Relaxed structures: amorphous SiO2/HfO2 with an oxide layer of 75% V and 25% Ga

Each slab has the added oxide between SiO2 below and HfO2 above. Learned potentials melted, quenched and relaxed it. DFT then relaxed only its middle, for up to 12 steps.

A slab (Ga2Hf24O114Si24V6), relaxed in r2SCAN:
170
Lattice="10.5 0 0 0 10.5 0 0 0 30" pbc="T T F"
O 7.79 6.24 5.465
O 4.939 6.402 5.516
O 10.41 6.859 5.455
O 6.233 4.165 5.69
O 9.533 4.225 5.795
O 2.525 7.428 5.839
O 0.733 9.463 5.826
O 2.498 0.951 6.005
Si 6.339 5.727 6.02
Si 9.263 5.832 6.047
O 10.414 1.648 6.111
O 7.831 2.153 6.086
O 5.089 1.95 6.248
Si 0.988 7.881 6.175
Si 1.001 0.464 6.452
Si 9.294 2.764 6.521
Si 6.422 2.822 6.557
Si 3.802 6.824 6.631
Si 3.625 1.691 6.916
O 2.949 3.075 7.403
O 6.349 5.993 7.626
O 4.55 7.909 7.597
O 3.467 5.588 7.665
O 9.305 6.053 7.671
O 0.857 7.606 7.777
O 1.061 4.887 8.014
O 0.977 0.293 8.058
O 3.947 0.714 8.15
O 9.174 3.035 8.144
O 6.599 3.22 8.144
O 7.126 8.416 8.101
Si 2.572 4.368 8.277
Si 5.906 7.375 8.332
Si 0.24 6.236 8.407
O 9.079 9.995 8.79
O 6.504 0.295 8.895
Si 7.905 3.385 9.121
Si 7.565 9.588 9.12
Si 4.941 0.383 9.358
Si 0.072 10.435 9.351
O 5.694 6.891 9.829
O 2.893 4.151 9.86
O 0.029 6.557 9.933
O 8.253 4.727 9.967
O 4.724 9.452 10.105
O 7.612 2.333 10.346
O 0.915 9.371 10.251
O 10.345 1.19 10.384
O 4.644 1.492 10.53
O 7.25 9.124 10.659
Si 3.121 4.871 11.298
Si 5.741 6.456 11.366
Si 5.759 9.139 11.363
O 4.652 5.281 11.524
O 2.015 6.011 11.466
Si 0.458 6.432 11.47
Si 8.38 5.05 11.573
O 7.226 6.124 11.865
Si 1.144 9.147 11.863
Si 10.205 1.159 12.01
Si 7.571 2.372 11.972
Si 4.9 1.263 12.119
O 9.872 5.417 12.063
O 5.322 7.799 12.144
O 0.318 7.81 12.257
O 2.665 8.995 12.356
O 5.512 10.319 12.42
O 8.669 1.29 12.473
O 8.077 3.787 12.505
O 6.073 2.263 12.578
O 0.651 2.359 12.63
O 2.852 3.915 12.602
O 0.388 10.353 12.615
O 3.482 1.397 12.944
O 7.846 9.023 13.183
V 2.221 2.526 13.353
V 3.116 8.431 14.069
O 2.993 6.688 14.234
V 8.376 8.62 14.621
O 8.444 6.821 14.801
O 4.657 8.782 14.807
O 5.738 5.715 14.899
O 2.092 2.709 14.988
O 2.026 9.083 15.012
O 9.654 9.629 15.118
Ga 4.035 5.991 15.54
V 7.223 5.962 15.744
O 4.798 2.72 15.777
O 7.291 9.238 15.914
O 7.376 1.377 16.353
Ga 3.077 2.992 16.592
O 7.768 4.65 16.555
Hf 5.466 8.696 16.643
O 4.745 0.235 16.706
V 5.748 1.651 16.689
O 3.338 4.774 16.697
Hf 8.946 0.016 16.826
O 0.059 1.066 16.888
O 4.241 7.141 17.041
O 6.851 6.971 17.092
O 2.601 1.984 18.066
O 9.65 9.094 18.052
O 5.54 2.055 18.355
O 9.744 5.964 18.378
O 5.623 4.872 18.598
Hf 3.718 5.802 18.631
O 5.512 9.417 18.569
O 2.374 9.91 18.625
Hf 0.699 0.639 18.679
O 1.969 4.658 18.74
Hf 7.634 5.428 18.7
O 1.98 7.046 18.723
O 8.556 3.644 18.788
Hf 4.084 0.531 18.937
O 9.112 0.7 19.126
V 0.574 5.981 19.346
O 7.593 7.375 19.677
O 0.604 2.114 20.034
O 4.132 7.345 19.967
Hf 9.125 8.93 19.98
Hf 2.236 3.276 20.148
Hf 5.685 3.362 20.146
Hf 2.238 8.515 20.114
Hf 8.91 2.458 20.219
Hf 5.899 8.367 20.233
O 3.914 2.058 20.296
O 0.245 7.391 20.357
O 3.864 4.644 20.532
O 0.503 9.869 20.493
O 7.073 2.035 20.602
O 0.447 4.735 20.614
O 7.19 4.798 20.621
O 3.933 9.844 20.612
O 7.38 9.74 20.65
O 2.135 3.482 22.24
O 5.633 3.481 22.24
O 9.134 3.481 22.241
O 2.132 8.731 22.241
O 5.635 8.731 22.243
O 9.134 8.731 22.243
O 2.135 0.756 22.436
O 5.637 0.756 22.435
O 9.134 0.755 22.44
O 2.138 6.007 22.433
O 5.634 6.006 22.436
O 9.135 6.005 22.439
Hf 0.386 4.893 22.724
Hf 3.885 4.892 22.725
Hf 7.383 4.893 22.725
Hf 0.385 10.142 22.727
Hf 3.885 10.143 22.725
Hf 7.385 10.142 22.729
Hf 2.136 2.229 23.823
Hf 5.636 2.227 23.823
Hf 9.135 2.228 23.825
Hf 2.136 7.476 23.823
Hf 5.634 7.477 23.825
Hf 9.136 7.477 23.826
O 3.886 1.08 24.25
O 0.386 3.519 24.194
O 3.885 3.52 24.196
O 7.381 3.519 24.195
O 0.388 6.327 24.249
O 7.383 6.33 24.249
O 0.385 8.767 24.198
O 3.881 8.77 24.195
O 7.384 8.77 24.201
O 0.386 1.08 24.25
O 7.384 1.08 24.254
O 3.886 6.329 24.252

A slab (Ga2Hf24O114Si24V6), relaxed in r2SCAN:
170
Lattice="10.5 0 0 0 10.5 0 0 0 30" pbc="T T F"
O 8.519 3.264 5.528
O 7.074 5.351 5.457
O 4.987 6.878 5.617
O 9.658 9.838 5.649
O 0.181 1.954 5.797
O 0.359 4.674 5.809
O 10.15 7.222 5.82
O 5.812 2.971 5.896
O 3.707 4.437 5.932
O 2.232 6.563 5.887
O 7.643 7.976 5.898
Si 7.146 3.866 6.126
Si 6.57 6.749 6.108
Si 9.993 3.36 6.22
Si 3.713 6.039 6.28
Si 9.18 8.419 6.325
Si 0.029 0.477 6.448
Si 0.732 6.16 6.389
O 3.584 1.677 6.54
Si 4.358 3.107 6.629
O 1.559 10.446 6.657
Si 2.772 0.63 7.499
O 6.54 6.491 7.696
O 9.819 3.483 7.831
O 7.267 3.893 7.75
O 9.779 0.637 7.893
O 3.912 6.239 7.884
O 9.44 8.628 7.944
O 0.684 6.24 8.019
O 3.672 9.899 8.1
O 4.418 3.445 8.2
O 2.139 1.494 8.727
Si 8.556 4.02 8.705
Si 5.299 6.483 8.708
O 8.817 5.601 9.028
Si 9.726 9.904 8.969
O 5.184 7.994 9.285
Si 10.329 6.06 9.352
Si 3.919 8.984 9.452
Si 4.505 3.874 9.743
O 2.58 8.092 9.677
O 0.637 9.796 9.803
O 5.202 5.348 9.857
O 8.6 9.815 10.12
Si 2.099 2.217 10.177
O 8.673 3.323 10.162
O 2.978 3.599 10.245
O 10.46 7.413 10.177
O 0.395 4.889 10.298
Si 1.201 8.398 10.441
O 0.575 2.41 10.647
O 5.501 2.975 10.615
O 4.227 9.782 10.832
Si 10.097 3.631 10.932
O 7.05 1.002 11.036
O 2.647 1.219 11.283
Si 8.132 10.44 11.54
Si 6.108 2.058 11.776
Si 3.744 0.312 11.985
O 1.531 8.227 12.026
O 9.408 0.803 12.164
O 4.955 1.226 12.508
O 9.801 4.028 12.469
O 10.025 6.733 12.811
O 7.672 9.494 12.759
O 6.973 2.863 12.89
Si 9.446 5.336 13.347
Si 0.639 7.806 13.315
O 3.053 10.218 13.326
O 7.84 5.455 13.52
V 10.185 0.443 13.672
O 0.981 1.427 13.717
O 0 9.226 13.758
V 6.933 4.071 14.168
O 5.373 4.417 14.491
O 1.307 7.144 14.642
Ga 7.599 9.786 14.571
V 2.59 0.718 14.748
O 3.3 2.171 14.745
O 10.172 5.084 14.81
O 9.106 0.606 15.015
O 6.439 0.654 14.951
O 2.433 4.791 14.955
Si 1.189 5.661 15.35
O 7.81 3.681 15.551
O 7.911 8.642 15.878
O 3.482 10.331 15.92
O 1.194 0.362 15.974
Hf 3.908 3.93 16.07
V 6.201 1.07 16.598
O 5.223 2.43 16.69
O 10.281 2.714 16.79
Hf 9.302 4.502 16.811
O 0.748 5.493 16.921
O 4.538 5.522 16.972
Hf 9.845 0.884 17.104
O 8.382 6.159 17.222
V 2.355 10.043 17.348
O 5.556 10.191 17.306
O 7.732 1.411 17.442
O 2.657 3.293 17.469
Hf 7.917 7.975 17.743
O 3.046 8.593 17.742
O 0.69 9.954 18.081
O 8.712 9.854 18.346
O 6.085 7.796 18.448
O 3.158 0.498 18.549
Hf 1.519 4.295 18.609
O 9.876 4.275 18.823
Hf 4.985 6.052 18.802
O 6.288 4.576 18.877
O 2.854 5.691 19.005
Hf 4.694 9.462 19.108
O 9.749 1.422 19.191
O 6.316 0.226 19.522
V 7.873 0.747 19.502
O 9.114 7.683 19.554
Hf 10.265 9.55 19.884
O 4.176 7.749 20.014
O 1.308 2.872 20.102
O 4.394 2.576 20.232
O 7.759 2.393 20.274
O 1.054 8.102 20.297
Hf 2.818 1.41 20.442
Hf 9.721 3.114 20.45
Hf 5.986 3.626 20.512
Hf 2.489 6.904 20.545
Ga 9.644 6.282 20.558
O 0.842 5.418 20.791
O 8.47 10.293 20.828
O 4.184 10.375 20.828
O 1.134 0.165 20.894
O 8.407 4.899 20.907
O 4.735 5.208 20.877
O 2.823 1.347 22.516
O 6.328 1.343 22.516
O 9.826 1.346 22.519
O 2.823 6.597 22.518
O 6.328 6.594 22.513
O 9.829 6.595 22.513
O 2.826 4.068 22.713
O 6.326 4.066 22.706
O 9.827 4.066 22.715
O 2.825 9.319 22.715
O 6.327 9.315 22.709
O 9.825 9.318 22.71
Hf 1.077 5.183 23.002
Hf 4.576 5.182 22.997
Hf 8.077 5.181 22.996
Hf 1.074 10.433 23.002
Hf 4.577 10.431 22.998
Hf 8.076 10.433 23
Hf 2.826 2.595 24.102
Hf 6.326 2.596 24.099
Hf 9.825 2.595 24.105
Hf 2.825 7.845 24.103
Hf 6.327 7.844 24.099
Hf 9.825 7.844 24.099
O 1.076 1.301 24.477
O 4.575 1.299 24.471
O 8.076 1.3 24.475
O 1.077 3.743 24.529
O 4.577 3.741 24.524
O 8.072 3.743 24.526
O 4.578 6.548 24.472
O 8.077 6.55 24.469
O 1.074 6.55 24.476
O 1.073 8.993 24.527
O 4.577 8.99 24.526
O 8.075 8.992 24.526

A slab (Ga2Hf24O114Si24V6), relaxed in r2SCAN:
170
Lattice="10.5 0 0 0 10.5 0 0 0 30" pbc="T T F"
O 1.726 0.815 5.475
O 8.563 4.352 5.529
O 8.873 7.211 5.608
O 9.904 9.843 5.596
O 4.494 1.259 5.674
O 7.326 1.817 5.799
O 9.898 2.016 5.833
O 2.766 3.223 5.856
Si 0.227 0.651 6.137
O 5.592 3.574 6.08
O 6.58 5.995 6.137
Si 2.967 1.622 6.167
Si 8.563 2.838 6.214
Si 8.208 5.837 6.184
Si 5.797 2.002 6.342
O 1.761 5.754 6.361
Si 9.53 8.482 6.424
Si 2.728 4.519 6.81
Si 5.654 4.928 6.945
O 0.451 7.987 6.978
O 4.114 5.325 7.071
Si 1.43 6.865 7.512
O 8.553 8.902 7.637
O 0.432 0.506 7.753
O 2.876 1.287 7.761
O 8.455 3.114 7.828
O 8.64 5.703 7.755
O 5.712 1.647 7.912
O 2.737 7.598 8.142
O 2.188 3.916 8.225
O 6.353 4.644 8.392
Si 7.969 4.474 8.602
Si 1.719 0.686 8.736
O 0.811 6.047 8.764
Si 8.082 9.222 9.134
O 6.681 10.021 9.055
O 2.418 9.82 9.195
Si 6.135 1.031 9.389
Si 1.511 4.769 9.452
Si 3.006 8.38 9.502
O 8.08 7.75 9.834
O 4.577 8.184 9.936
O 9.098 10.108 10.03
O 8.173 4.548 10.137
O 1.396 1.357 10.227
O 7.224 1.966 10.206
O 0.307 4.21 10.368
O 4.954 0.827 10.499
O 2.684 5.165 10.489
O 2.106 7.741 10.685
Si 9.431 4.552 11.133
Si 8.148 7.303 11.396
Si 5.155 7.783 11.43
Si 2.582 6.426 11.499
Si 1.535 0.65 11.736
Si 7.838 2.229 11.71
O 6.572 7.027 11.693
Si 9.194 10.051 11.655
O 9.153 6.048 11.761
O 2.932 10.339 11.787
Si 4.515 0.157 11.934
O 9.18 3.154 11.918
O 4.08 6.736 12.028
O 0.262 10.169 11.988
O 8.666 8.617 12.213
O 5.251 9.213 12.2
O 8.266 0.751 12.258
O 6.772 3.089 12.597
O 1.371 6.246 12.59
O 4.806 1.04 13.244
O 1.529 1.463 13.162
O 3.062 4.784 13.551
Si 6.804 3.889 14.006
O 5.604 4.95 14.208
O 8.194 4.691 14.317
V 1.787 6.349 14.301
O 3.115 7.41 14.29
V 0.878 0.849 14.765
O 9.856 1.247 14.795
V 3.968 4.718 14.916
O 0.591 7.274 15.008
O 6.561 2.692 15.106
Hf 4.893 1.27 15.224
O 3.961 3.114 15.337
O 1.073 9.762 15.504
O 3.986 9.953 15.525
O 2.084 5.236 15.697
Hf 4.362 7.963 15.727
V 8.948 5.022 15.91
O 6.359 8.262 15.963
O 6.666 0.487 16.053
O 1.764 1.696 16.087
O 10.327 4.056 16.073
O 4.276 6.003 16.352
O 9.152 6.587 16.388
O 8.899 9.255 16.627
V 7.226 9.496 16.74
Ga 7.218 2.416 16.813
Hf 0.134 8.278 16.773
Ga 1.317 3.327 16.863
O 7.819 4.284 16.968
O 2.977 8.197 17.121
O 4.253 1.322 17.189
O 8.788 1.625 17.306
Hf 2.769 10.333 17.297
Hf 2.677 6.131 17.816
O 2.285 4.172 18.148
O 0.883 9.723 18.141
O 0.779 6.863 18.159
O 6.259 2.744 18.321
O 6.789 9.632 18.368
O 0.634 2.384 18.458
O 6.163 6.175 18.548
V 9.475 1.875 18.825
Hf 7.26 4.629 19.041
O 3.575 10.327 19.05
Hf 4.924 1.371 19.21
O 8.86 5.678 19.481
O 3.462 6.424 19.517
O 8.708 3.078 19.586
O 9.201 0.44 19.767
O 3.716 2.663 19.927
O 9.308 8.462 20.04
Hf 1.843 3.032 20.073
Hf 10.423 6.523 20.199
Hf 0.462 9.8 20.165
Hf 5.262 6.521 20.254
Hf 7.578 9.663 20.271
O 6.416 0.806 20.522
O 1.079 4.804 20.646
O 1.21 1.165 20.677
O 6.213 4.787 20.716
O 1.244 8.098 20.735
O 6.373 8.154 20.719
O 5.027 2.91 22.367
O 10.277 2.91 22.361
O 5.025 6.412 22.368
O 10.275 6.411 22.363
O 5.024 9.911 22.368
O 10.275 9.909 22.363
O 2.306 2.911 22.561
O 7.554 2.911 22.565
O 2.304 6.41 22.562
O 7.552 6.414 22.566
O 2.303 9.911 22.562
O 7.552 9.912 22.565
Hf 1.192 1.161 22.846
Hf 1.193 4.659 22.846
Hf 1.191 8.16 22.846
Hf 6.441 1.162 22.853
Hf 6.443 4.662 22.852
Hf 6.439 8.162 22.855
Hf 9.03 2.91 23.949
Hf 9.028 6.411 23.949
Hf 9.028 9.91 23.949
Hf 3.778 2.909 23.952
Hf 3.775 6.409 23.952
Hf 3.775 9.91 23.953
O 5.072 1.16 24.325
O 10.323 1.161 24.317
O 5.072 4.66 24.322
O 10.324 4.659 24.317
O 5.071 8.161 24.327
O 10.323 8.161 24.32
O 2.631 1.161 24.375
O 7.883 1.162 24.378
O 2.632 4.66 24.376
O 7.884 4.663 24.377
O 2.63 8.161 24.374
O 7.883 8.163 24.378

A slab (Ga2Hf24O114Si24V6), relaxed in r2SCAN:
170
Lattice="10.5 0 0 0 10.5 0 0 0 30" pbc="T T F"
O 9.453 1.031 5.462
O 2.692 1.472 5.474
O 0.976 9.902 5.454
O 3.424 9.337 5.647
O 3.265 4.152 5.697
O 4.354 6.725 5.72
O 9.105 8.671 5.661
O 8.498 3.562 5.843
Si 9.963 10.041 5.973
O 0.69 3.065 6.092
O 5.934 4.643 6.132
Si 2.359 10.477 6.069
Si 2.338 2.895 6.224
O 8.193 6.123 6.187
Si 9.647 2.476 6.257
Si 4.397 5.188 6.335
Si 4.208 8.184 6.467
Si 7.524 4.675 6.572
O 5.645 8.907 6.745
Si 8.807 7.499 6.794
O 9.979 10.101 7.595
O 2.252 0.192 7.701
O 10.143 7.243 7.657
O 9.347 2.107 7.82
O 2.799 2.696 7.781
O 3.351 7.867 7.82
O 7.481 0.161 7.947
O 3.961 5.355 7.903
O 7.769 8.031 7.901
Si 6.704 9.219 7.931
O 7.533 4.379 8.158
Si 9.003 0.622 8.377
Si 2.952 1.328 8.646
Si 3.072 6.487 8.655
O 1.5 6.109 8.789
O 4.458 0.77 8.909
Si 0.19 6.954 9.129
O 5.952 9.112 9.338
Si 7.209 4.152 9.789
O 9.364 0.501 9.911
O 2.162 1.501 10.025
O 9.73 5.977 9.967
Si 5.032 10.236 10.027
O 0.484 8.218 10.098
O 0.773 3.785 10.216
O 3.486 6.789 10.169
O 6.487 2.755 10.315
O 8.635 3.77 10.443
O 6.423 5.401 10.524
Si 9.965 4.584 10.743
O 3.821 9.438 10.681
Si 1.479 2.567 11.022
O 5.88 0.44 11.185
Si 3.61 7.959 11.283
Si 9.679 0.691 11.475
Si 6.757 1.725 11.568
Si 0.639 8.45 11.712
O 0.293 1.806 11.813
O 8.241 1.201 12.032
O 2.619 3.124 12
Si 5.733 5.927 11.957
O 4.948 7.394 12.028
O 2.222 8.296 12.084
O 10.319 9.814 12.055
O 10.065 4.771 12.342
O 4.562 4.853 12.329
O 2.002 5.638 12.596
O 10.454 7.32 12.644
Si 3.081 4.436 12.833
O 6.18 2.281 12.999
Si 0.476 5.86 13.114
O 6.914 6.027 13.054
O 3.042 4.137 14.392
O 5.306 0.005 14.581
V 5.9 1.558 14.584
O 0.282 5.67 14.694
Ga 6.83 6.526 14.783
O 5.867 8.14 14.867
O 4.745 2.453 15.286
O 7.308 1.671 15.696
O 5.902 5.301 15.717
O 3.167 8.777 15.664
Hf 4.253 4.381 15.934
O 8.325 7.003 15.879
V 4.912 9.044 15.905
O 8.697 3.982 16.065
Hf 9.883 5.603 16.406
O 3.075 6.037 16.397
V 2.544 7.534 16.815
V 8.257 2.544 16.864
O 0.814 7.367 16.871
O 5.216 0.046 17.144
O 9.594 1.547 17.183
O 5.041 8.01 17.23
Ga 8.409 8.014 17.45
O 4.436 3.505 17.662
O 0.24 4.195 17.652
O 9.32 6.532 18.247
O 7.415 3.087 18.311
O 9.567 9.24 18.28
O 2.779 7.832 18.484
O 7.121 8.587 18.601
V 5.678 0.358 18.745
O 7.369 0.678 18.683
Hf 0.084 0.686 18.835
O 1.61 2.229 18.943
O 4.376 5.788 18.889
O 6.825 5.809 18.998
Hf 5.591 4.132 19.1
Hf 0.491 7.651 19.072
O 1.41 5.684 19.162
O 1.326 9.599 19.169
V 0.513 3.939 19.307
Hf 5.491 7.44 19.26
O 4.875 1.72 19.449
O 9.804 2.493 19.605
O 4.797 9.536 19.569
Hf 7.994 2.063 20.339
O 9.806 4.737 20.252
Hf 8.179 9.288 20.314
Hf 3.028 2.311 20.401
Hf 3.014 5.755 20.405
Hf 8.271 5.957 20.374
Hf 2.926 9.134 20.429
O 9.481 0.316 20.467
O 9.457 7.668 20.496
O 4.23 3.997 20.608
O 7.069 3.863 20.804
O 4.161 7.437 20.794
O 2.313 0.515 20.949
O 1.733 3.904 20.85
O 1.644 7.545 20.874
O 6.9 7.559 20.903
O 6.896 0.395 20.966
O 2.889 2.23 22.538
O 8.14 2.229 22.54
O 2.889 5.724 22.536
O 8.138 5.726 22.541
O 2.887 9.229 22.533
O 8.136 9.227 22.538
O 0.361 2.233 22.734
O 5.611 2.225 22.727
O 0.359 5.728 22.732
O 5.61 5.722 22.733
O 0.359 9.229 22.734
O 5.609 9.223 22.73
Hf 1.475 0.48 23.02
Hf 6.726 0.475 23.02
Hf 1.478 3.981 23.022
Hf 6.729 3.974 23.021
Hf 1.473 7.478 23.017
Hf 6.724 7.474 23.021
Hf 4.143 2.224 24.121
Hf 9.392 2.229 24.125
Hf 4.14 5.722 24.122
Hf 9.391 5.726 24.125
Hf 4.138 9.223 24.119
Hf 9.388 9.227 24.124
O 0.036 0.479 24.545
O 2.845 0.475 24.493
O 5.287 0.474 24.543
O 8.094 0.478 24.496
O 2.848 3.978 24.497
O 5.29 3.971 24.546
O 8.097 3.978 24.497
O 0.036 7.476 24.546
O 2.844 7.479 24.489
O 5.285 7.472 24.545
O 8.093 7.481 24.496
O 0.04 3.98 24.55

A slab (Ga2Hf24O114Si24V6), relaxed in r2SCAN:
170
Lattice="10.5 0 0 0 10.5 0 0 0 30" pbc="T T F"
O 9.097 1.572 5.38
O 8.231 4.339 5.468
O 7.171 6.848 5.47
O 8.261 9.441 5.526
O 0.413 10.182 5.769
Si 9.341 0.075 6.031
O 5.529 4.785 6.14
O 3.192 10.084 6.121
Si 8.939 3.014 6.172
Si 7.1 5.345 6.15
Si 7.196 8.347 6.158
O 5.653 8.899 6.176
O 5.599 0.946 6.354
O 2.897 3.779 6.593
O 10.487 3.394 6.683
Si 4.717 10.113 6.741
Si 1.708 10.411 6.753
O 1.726 1.472 7.191
O 7.702 2.66 7.196
Si 4.393 4.19 7.199
Si 1.526 3.075 7.257
Si 6.295 1.896 7.492
O 9.164 0.213 7.649
O 7.541 5.536 7.71
O 7.702 8.119 7.687
O 5.116 2.912 7.895
O 1.435 9.415 8.009
O 4.138 5.215 8.432
O 4.487 10.1 8.35
O 6.744 0.899 8.684
Si 7.386 6.855 8.654
O 1.603 3.578 8.79
Si 8.28 0.438 8.969
O 5.848 6.997 9.153
Si 1.454 9.29 9.628
Si 5.007 5.711 9.715
O 8.38 6.766 9.911
O 8.11 9.596 9.871
O 8.798 1.585 9.972
O 0.843 7.849 10.01
Si 4.336 10.101 9.964
O 2.957 9.308 10.232
O 0.6 0.021 10.273
O 6.08 4.614 10.309
Si 1.524 3.787 10.364
O 4.186 1.073 10.659
O 1.078 5.287 10.706
O 5.559 9.355 10.699
O 0.45 2.72 10.886
O 4.013 6.147 10.891
O 2.937 3.337 11.05
Si 7.094 9.55 11.148
Si 0.857 6.798 11.242
Si 0.55 1.189 11.418
Si 8.402 6.934 11.53
Si 8.358 1.608 11.554
Si 3.315 1.906 11.743
O 7.774 3.078 11.819
Si 6.805 4.368 11.762
O 7.229 0.487 11.892
O 9.94 6.945 12.002
O 7.586 8.265 12.012
O 1.978 1.092 12.18
O 7.66 5.669 12.182
O 9.709 1.116 12.329
O 2.049 7.133 12.284
Si 3.536 6.505 12.394
O 5.662 4.209 12.882
O 4.573 7.509 13.089
O 4.064 2.229 13.157
O 3.413 5.199 13.368
V 4.303 3.776 13.964
O 5.7 9.929 14.517
Hf 5.413 7.915 14.772
O 9.951 9.513 14.775
O 2.825 3.59 15.142
O 6.624 6.478 15.306
O 5.301 3.703 15.362
O 8.278 4.007 15.727
Ga 6.63 4.726 16.034
O 9.076 7.255 16.031
O 3.963 7.643 16.051
V 10.126 8.654 16.096
V 6.176 10.461 16.066
O 7.673 0.849 16.189
O 0.528 4.214 16.42
O 1.376 8.361 16.543
V 2.267 3.8 16.726
O 6.422 8.84 16.739
O 5.025 0.887 16.793
Si 9.463 4.079 16.83
Hf 7.541 7.154 17.272
V 2.897 8.22 17.294
O 9.46 9.44 17.45
O 2.766 2.362 17.482
O 3.25 4.928 17.515
O 9.404 2.62 17.654
O 6.232 5.612 17.68
V 8.027 1.593 17.781
O 8.981 5.31 17.8
O 6.658 2.479 18.044
O 3.475 9.62 17.977
Hf 4.421 2.06 18.692
O 2.895 7.214 18.703
O 8.048 0.344 18.964
O 8.247 7.521 19.13
Hf 4.481 5.777 19.163
O 0.459 0.243 19.279
O 0.527 4.254 19.27
O 5.478 7.648 19.264
O 5.054 3.831 19.421
O 0.302 7.504 19.382
O 5.314 0.424 19.467
Hf 9.642 9.298 19.542
Hf 9.737 5.762 19.635
Ga 4.522 9.248 19.729
O 2.896 2.097 20.107
O 2.938 5.572 20.546
O 7.978 2.356 20.608
O 2.902 9.207 20.617
Hf 1.689 3.843 20.746
O 8.089 5.493 20.72
Hf 1.628 0.51 20.764
Hf 6.948 0.606 20.818
Hf 6.724 3.841 20.833
Hf 1.787 7.433 20.754
Hf 6.94 7.5 20.794
O 8.145 9.309 20.95
O 5.61 5.801 21.116
O 0.599 2.203 21.336
O 0.475 5.745 21.323
O 0.437 9.166 21.294
O 5.658 9.155 21.302
O 5.6 2.175 21.368
O 1.582 0.45 22.916
O 6.834 0.458 22.922
O 6.834 3.948 22.922
O 1.584 3.954 22.917
O 1.583 7.452 22.921
O 6.833 7.452 22.921
O 4.306 0.453 23.111
O 9.555 0.452 23.111
O 4.306 3.951 23.115
O 9.556 3.953 23.113
O 4.307 7.452 23.116
O 9.555 7.453 23.115
Hf 0.17 2.203 23.397
Hf 5.423 2.202 23.407
Hf 0.171 5.703 23.403
Hf 5.42 5.701 23.405
Hf 0.171 9.203 23.401
Hf 5.421 9.204 23.403
Hf 2.834 0.451 24.501
Hf 8.086 0.452 24.506
Hf 2.834 3.95 24.503
Hf 8.086 3.951 24.506
Hf 2.835 7.451 24.505
Hf 8.085 7.452 24.505
O 1.54 2.203 24.871
O 3.981 2.2 24.929
O 6.791 2.205 24.885
O 9.234 2.201 24.926
O 1.54 5.703 24.878
O 3.982 5.701 24.929
O 6.791 5.703 24.878
O 9.232 5.702 24.929
O 1.54 9.206 24.876
O 3.981 9.202 24.927
O 6.791 9.206 24.876
O 9.232 9.202 24.929
